Relaxed structures from a DFT study of these cases:
- rutile TiO2 with 1 Be for Ti and 2 F for O in 16 formula units; lowest arrangement found, stress-free
- anatase TiO2 with 1 Be for Ti and 2 F for O in 16 formula units; lowest arrangement found, stress-free
- α-PbO2-type TiO2 with 1 Be for Ti and 2 F for O in 16 formula units; lowest arrangement found, stress-free

They can include metastable forms, forms that only their symmetry keeps from distorting, and reference structures, such as a clean host or a free molecule. Many lattices were held, and may come from another functional. Learned potentials proposed many of the starting structures, and made any amorphous part.

A crystal, started in the columbite structure (1 Be, 2 F, 30 O and 15 Ti atoms), loosely relaxed in LDA with the lattice free:
48
Lattice="4.488 5.4414 -0.0345 4.5107 -5.4602 -0.0087 0.0466 0.023 -9.6923" pbc="T T T"
O 3.347 -3.32 -9.335
O 3.525 -0.617 -9.331
O 8.063 -0.612 -9.301
O 3.322 2.122 -9.321
Ti 4.559 -4.484 -8.581
Ti 2.359 -1.833 -8.538
Ti 4.538 0.97 -8.537
Ti 6.919 -1.787 -8.389
F 1.167 -0.548 -7.789
O 5.757 -3.357 -7.715
O 5.595 -0.619 -7.698
O 5.749 2.133 -7.73
F 7.947 0.78 -6.993
O 3.297 -2.035 -6.902
O 3.511 0.654 -6.934
O 3.316 3.387 -6.835
Ti 4.569 -0.897 -6.127
Ti 2.24 1.75 -6.129
Ti 6.644 1.94 -6.03
Be 4.11 3.582 -5.43
O 5.715 -2.07 -5.278
O 5.543 0.658 -5.278
O 5.684 3.342 -5.26
O 1.118 0.725 -5.206
O 3.405 2.222 -4.586
O 3.291 -3.349 -4.476
O 7.993 -0.73 -4.483
O 3.477 -0.595 -4.492
Ti 4.5 -4.621 -3.798
Ti 6.667 -1.769 -3.655
Ti 2.284 -1.736 -3.659
Ti 4.465 0.941 -3.648
O 5.743 -3.373 -2.88
O 5.711 2.093 -2.874
O 1.045 -0.634 -2.82
O 5.52 -0.599 -2.846
O 3.289 -2.07 -2.057
O 7.975 0.635 -2.085
O 3.462 0.678 -2.074
O 3.263 3.386 -2.058
Ti 2.228 1.85 -1.285
Ti 6.754 1.766 -1.342
Ti 4.496 4.516 -1.269
Ti 4.541 -0.955 -1.199
O 5.719 3.386 -0.454
O 5.748 -2.059 -0.422
O 1.013 0.69 -0.418
O 5.534 0.657 -0.443
